Relaxed surfaces of VNi20B6Sn2 (Fm-3m)

Miller indices refer to the conventional cell with roughly a = 10.5 Å. A slab's termination, or an adsorbate's site, needn't be the most stable one. Unless it was free, the lattice is the bulk crystal's, which may come from another functional.

A (111) slab (12 B, 40 Ni, 4 Sn and 2 V atoms), relaxed in RPBE:
58
Lattice="7.5697 0 0 -3.7849 6.5556 0 0 0 25.5051" pbc="T T F"
Ni -1.607 3.443 7.39
Ni 1.607 3.443 7.39
Ni 0 6.226 7.39
Ni 1.28 0.739 7.586
Ni 6.289 0.739 7.586
Ni 3.785 5.077 7.586
Sn 3.785 2.185 7.749
B 0 2.35 8.002
B -1.75 5.38 8.002
B 1.75 5.38 8.002
Ni 0 4.37 8.87
V 0 0 9.571
Ni 2.534 0.01 9.677
Ni 5.036 0.01 9.677
Ni 1.276 2.189 9.677
Ni 6.294 2.189 9.677
Ni 2.527 4.356 9.677
Ni 5.043 4.356 9.677
Ni 3.785 2.185 10.487
B 2.069 1.195 11.337
B 5.5 1.195 11.337
B 3.785 4.166 11.337
Sn 0 4.37 11.336
Ni 0 1.465 11.73
Ni -2.516 5.823 11.73
Ni 2.516 5.823 11.73
Ni 3.785 0.225 12.03
Ni 2.087 3.165 12.03
Ni 5.482 3.165 12.03
Ni 2.087 1.205 13.475
Ni 5.482 1.205 13.475
Ni 3.785 4.145 13.475
Ni 0 2.905 13.775
Ni -1.269 5.103 13.775
Ni 1.269 5.103 13.775
Sn 0 0 14.169
B 3.785 0.204 14.168
B 2.069 3.176 14.168
B 5.5 3.176 14.168
Ni 3.785 2.185 15.019
Ni 2.527 0.014 15.829
Ni 5.043 0.014 15.829
Ni 1.276 2.181 15.829
Ni 6.294 2.181 15.829
Ni 2.534 4.36 15.829
Ni 5.036 4.36 15.829
V 0 4.37 15.934
Ni 0 0 16.635
B 0 2.02 17.503
B -2.035 5.545 17.503
B 2.035 5.545 17.503
Sn 3.785 2.185 17.756
Ni -1.28 3.631 17.919
Ni 1.28 3.631 17.919
Ni 0 5.849 17.919
Ni 1.607 0.928 18.115
Ni 5.963 0.928 18.115
Ni 3.785 4.7 18.115

A (111) slab with H added as an adsorbate (12 B, 1 H, 40 Ni, 4 Sn and 2 V atoms), relaxed in RPBE with the first 39 atoms held:
59
Lattice="7.5697 0 0 -3.7849 6.5556 0 0 0 25.5051" pbc="T T F"
Ni -1.607 3.443 6.14
Ni 1.607 3.443 6.14
Ni 0 6.226 6.14
Ni 1.28 0.739 6.336
Ni 6.289 0.739 6.336
Ni 3.785 5.077 6.336
Sn 3.785 2.185 6.499
B 0 2.35 6.752
B -1.75 5.38 6.752
B 1.75 5.38 6.752
Ni 0 4.37 7.62
V 0 0 8.321
Ni 2.534 0.01 8.427
Ni 5.036 0.01 8.427
Ni 1.276 2.189 8.427
Ni 6.294 2.189 8.427
Ni 2.527 4.356 8.427
Ni 5.043 4.356 8.427
Ni 3.785 2.185 9.237
B 2.069 1.195 10.087
B 5.5 1.195 10.087
B 3.785 4.166 10.087
Sn 0 4.37 10.086
Ni 0 1.465 10.48
Ni -2.516 5.823 10.48
Ni 2.516 5.823 10.48
Ni 3.785 0.225 10.78
Ni 2.087 3.165 10.78
Ni 5.482 3.165 10.78
Ni 2.087 1.205 12.225
Ni 5.482 1.205 12.225
Ni 3.785 4.145 12.225
Ni 0 2.905 12.525
Ni -1.269 5.103 12.525
Ni 1.269 5.103 12.525
Sn 0 0 12.919
B 3.785 0.204 12.918
B 2.069 3.176 12.918
B 5.5 3.176 12.918
Ni 3.785 2.185 13.766
Ni 2.53 0.015 14.583
Ni 5.039 0.015 14.583
Ni 1.279 2.184 14.583
Ni 6.291 2.184 14.583
V 0 4.37 14.627
Ni 2.533 4.356 14.583
Ni 5.037 4.356 14.583
Ni 0 0 15.379
B 0 1.993 16.236
B -2.059 5.559 16.235
B 2.058 5.559 16.236
Sn 3.784 2.186 16.505
Ni -1.258 3.644 16.681
Ni 1.257 3.644 16.681
Ni 0 5.823 16.681
Ni 1.607 0.928 16.862
Ni 5.962 0.928 16.862
Ni 3.785 4.7 16.862
H 0 4.371 17.619

A (111) slab with H added as an adsorbate (12 B, 1 H, 40 Ni, 4 Sn and 2 V atoms), relaxed in RPBE with the first 39 atoms held:
59
Lattice="7.5697 0 0 -3.7849 6.5556 0 0 0 25.5051" pbc="T T F"
Ni -1.607 3.443 6.14
Ni 1.607 3.443 6.14
Ni 0 6.226 6.14
Ni 1.28 0.739 6.336
Ni 6.289 0.739 6.336
Ni 3.785 5.077 6.336
Sn 3.785 2.185 6.499
B 0 2.35 6.752
B -1.75 5.38 6.752
B 1.75 5.38 6.752
Ni 0 4.37 7.62
V 0 0 8.321
Ni 2.534 0.01 8.427
Ni 5.036 0.01 8.427
Ni 1.276 2.189 8.427
Ni 6.294 2.189 8.427
Ni 2.527 4.356 8.427
Ni 5.043 4.356 8.427
Ni 3.785 2.185 9.237
B 2.069 1.195 10.087
B 5.5 1.195 10.087
B 3.785 4.166 10.087
Sn 0 4.37 10.086
Ni 0 1.465 10.48
Ni -2.516 5.823 10.48
Ni 2.516 5.823 10.48
Ni 3.785 0.225 10.78
Ni 2.087 3.165 10.78
Ni 5.482 3.165 10.78
Ni 2.087 1.205 12.225
Ni 5.482 1.205 12.225
Ni 3.785 4.145 12.225
Ni 0 2.905 12.525
Ni -1.269 5.103 12.525
Ni 1.269 5.103 12.525
Sn 0 0 12.919
B 3.785 0.204 12.918
B 2.069 3.176 12.918
B 5.5 3.176 12.918
Ni 3.785 2.185 13.794
Ni 2.528 0.024 14.594
Ni 5.041 0.024 14.594
Ni 1.285 2.178 14.594
Ni 6.285 2.178 14.594
Ni 2.541 4.354 14.594
Ni 5.028 4.354 14.594
V 0 4.37 14.729
Ni 0 0 15.294
B 0 2.084 16.212
B -1.98 5.514 16.212
B 1.98 5.514 16.212
Sn 3.785 2.185 16.557
Ni -1.305 3.617 16.703
Ni 1.305 3.617 16.703
Ni 0 5.877 16.703
Ni 1.404 0.811 17.016
Ni 6.165 0.811 17.016
Ni 3.785 4.934 17.016
H 0 0 17.774

A (111) slab with H added as an adsorbate (12 B, 1 H, 40 Ni, 4 Sn and 2 V atoms), relaxed in RPBE with the first 39 atoms held:
59
Lattice="7.5697 0 0 -3.7849 6.5556 0 0 0 25.5051" pbc="T T F"
Ni -1.607 3.443 6.14
Ni 1.607 3.443 6.14
Ni 0 6.226 6.14
Ni 1.28 0.739 6.336
Ni 6.289 0.739 6.336
Ni 3.785 5.077 6.336
Sn 3.785 2.185 6.499
B 0 2.35 6.752
B -1.75 5.38 6.752
B 1.75 5.38 6.752
Ni 0 4.37 7.62
V 0 0 8.321
Ni 2.534 0.01 8.427
Ni 5.036 0.01 8.427
Ni 1.276 2.189 8.427
Ni 6.294 2.189 8.427
Ni 2.527 4.356 8.427
Ni 5.043 4.356 8.427
Ni 3.785 2.185 9.237
B 2.069 1.195 10.087
B 5.5 1.195 10.087
B 3.785 4.166 10.087
Sn 0 4.37 10.086
Ni 0 1.465 10.48
Ni -2.516 5.823 10.48
Ni 2.516 5.823 10.48
Ni 3.785 0.225 10.78
Ni 2.087 3.165 10.78
Ni 5.482 3.165 10.78
Ni 2.087 1.205 12.225
Ni 5.482 1.205 12.225
Ni 3.785 4.145 12.225
Ni 0 2.905 12.525
Ni -1.269 5.103 12.525
Ni 1.269 5.103 12.525
Sn 0 0 12.919
B 3.785 0.204 12.918
B 2.069 3.176 12.918
B 5.5 3.176 12.918
Ni 3.787 2.184 13.762
Ni 2.534 0.013 14.584
Ni 5.049 0.011 14.579
Ni 1.275 2.177 14.565
Ni 6.3 2.177 14.579
Ni 2.537 4.363 14.565
Ni 5.04 4.355 14.584
V -0.001 4.371 14.703
Ni 7.557 0.007 15.393
B 0.013 2.008 16.238
B -2.001 5.525 16.245
B 2.052 5.54 16.238
Sn 3.821 2.164 16.493
Ni -1.253 3.613 16.694
Ni 1.294 3.623 16.669
Ni 0.03 5.834 16.694
Ni 1.638 0.923 16.836
Ni 3.804 4.676 16.836
Ni 5.968 0.925 16.923
H 5.404 1.25 18.284

A (111) slab with OH added as an adsorbate (12 B, 1 H, 40 Ni, 1 O, 4 Sn and 2 V atoms), relaxed in RPBE with the first 39 atoms held:
60
Lattice="7.5697 0 0 -3.7849 6.5556 0 0 0 25.5051" pbc="T T F"
Ni -1.607 3.443 6.14
Ni 1.607 3.443 6.14
Ni 0 6.226 6.14
Ni 1.28 0.739 6.336
Ni 6.289 0.739 6.336
Ni 3.785 5.077 6.336
Sn 3.785 2.185 6.499
B 0 2.35 6.752
B -1.75 5.38 6.752
B 1.75 5.38 6.752
Ni 0 4.37 7.62
V 0 0 8.321
Ni 2.534 0.01 8.427
Ni 5.036 0.01 8.427
Ni 1.276 2.189 8.427
Ni 6.294 2.189 8.427
Ni 2.527 4.356 8.427
Ni 5.043 4.356 8.427
Ni 3.785 2.185 9.237
B 2.069 1.195 10.087
B 5.5 1.195 10.087
B 3.785 4.166 10.087
Sn 0 4.37 10.086
Ni 0 1.465 10.48
Ni -2.516 5.823 10.48
Ni 2.516 5.823 10.48
Ni 3.785 0.225 10.78
Ni 2.087 3.165 10.78
Ni 5.482 3.165 10.78
Ni 2.087 1.205 12.225
Ni 5.482 1.205 12.225
Ni 3.785 4.145 12.225
Ni 0 2.905 12.525
Ni -1.269 5.103 12.525
Ni 1.269 5.103 12.525
Sn 0 0 12.919
B 3.785 0.204 12.918
B 2.069 3.176 12.918
B 5.5 3.176 12.918
Ni 3.788 2.189 13.727
Ni 2.549 4.354 14.547
Ni 2.55 0.038 14.592
Ni 5.054 0.027 14.585
Ni 1.259 2.182 14.569
Ni 6.281 2.189 14.619
Ni -2.517 4.381 14.579
V 0.003 4.413 14.746
Ni -0.014 0.033 15.396
B -1.927 5.532 16.24
B 2.07 5.509 16.175
B -0.01 1.968 16.281
Sn 3.828 2.227 16.357
Ni 1.316 3.594 16.649
Ni -1.253 3.607 16.706
Ni 1.664 0.936 16.834
Ni 3.841 4.71 16.832
Ni 0.054 5.876 16.829
Ni 5.973 0.829 17.031
O 4.754 0.245 18.452
H 1.413 6.086 18.941

A (111) slab with OH added as an adsorbate (12 B, 1 H, 40 Ni, 1 O, 4 Sn and 2 V atoms), relaxed in RPBE with the first 39 atoms held:
60
Lattice="7.5697 0 0 -3.7849 6.5556 0 0 0 25.5051" pbc="T T F"
Ni -1.607 3.443 6.14
Ni 1.607 3.443 6.14
Ni 0 6.226 6.14
Ni 1.28 0.739 6.336
Ni 6.289 0.739 6.336
Ni 3.785 5.077 6.336
Sn 3.785 2.185 6.499
B 0 2.35 6.752
B -1.75 5.38 6.752
B 1.75 5.38 6.752
Ni 0 4.37 7.62
V 0 0 8.321
Ni 2.534 0.01 8.427
Ni 5.036 0.01 8.427
Ni 1.276 2.189 8.427
Ni 6.294 2.189 8.427
Ni 2.527 4.356 8.427
Ni 5.043 4.356 8.427
Ni 3.785 2.185 9.237
B 2.069 1.195 10.087
B 5.5 1.195 10.087
B 3.785 4.166 10.087
Sn 0 4.37 10.086
Ni 0 1.465 10.48
Ni -2.516 5.823 10.48
Ni 2.516 5.823 10.48
Ni 3.785 0.225 10.78
Ni 2.087 3.165 10.78
Ni 5.482 3.165 10.78
Ni 2.087 1.205 12.225
Ni 5.482 1.205 12.225
Ni 3.785 4.145 12.225
Ni 0 2.905 12.525
Ni -1.269 5.103 12.525
Ni 1.269 5.103 12.525
Sn 0 0 12.919
B 3.785 0.204 12.918
B 2.069 3.176 12.918
B 5.5 3.176 12.918
Ni 3.784 2.186 13.74
Ni 2.53 0.017 14.576
Ni 5.048 0.025 14.605
Ni 1.268 2.178 14.561
Ni 6.286 2.172 14.607
Ni 2.534 4.367 14.56
Ni 5.036 4.359 14.576
V -0.006 4.375 14.698
Ni 7.546 0.014 15.401
B 0.013 1.98 16.248
B -1.988 5.52 16.238
B 2.076 5.551 16.244
Sn 3.89 2.126 16.402
Ni 1.296 3.621 16.64
Ni -1.245 3.615 16.69
Ni 0.034 5.828 16.693
Ni 1.676 0.93 16.809
Ni 3.818 4.642 16.809
Ni 6.096 0.846 17.146
O 5.657 1.057 18.909
H 6.319 0.596 19.455
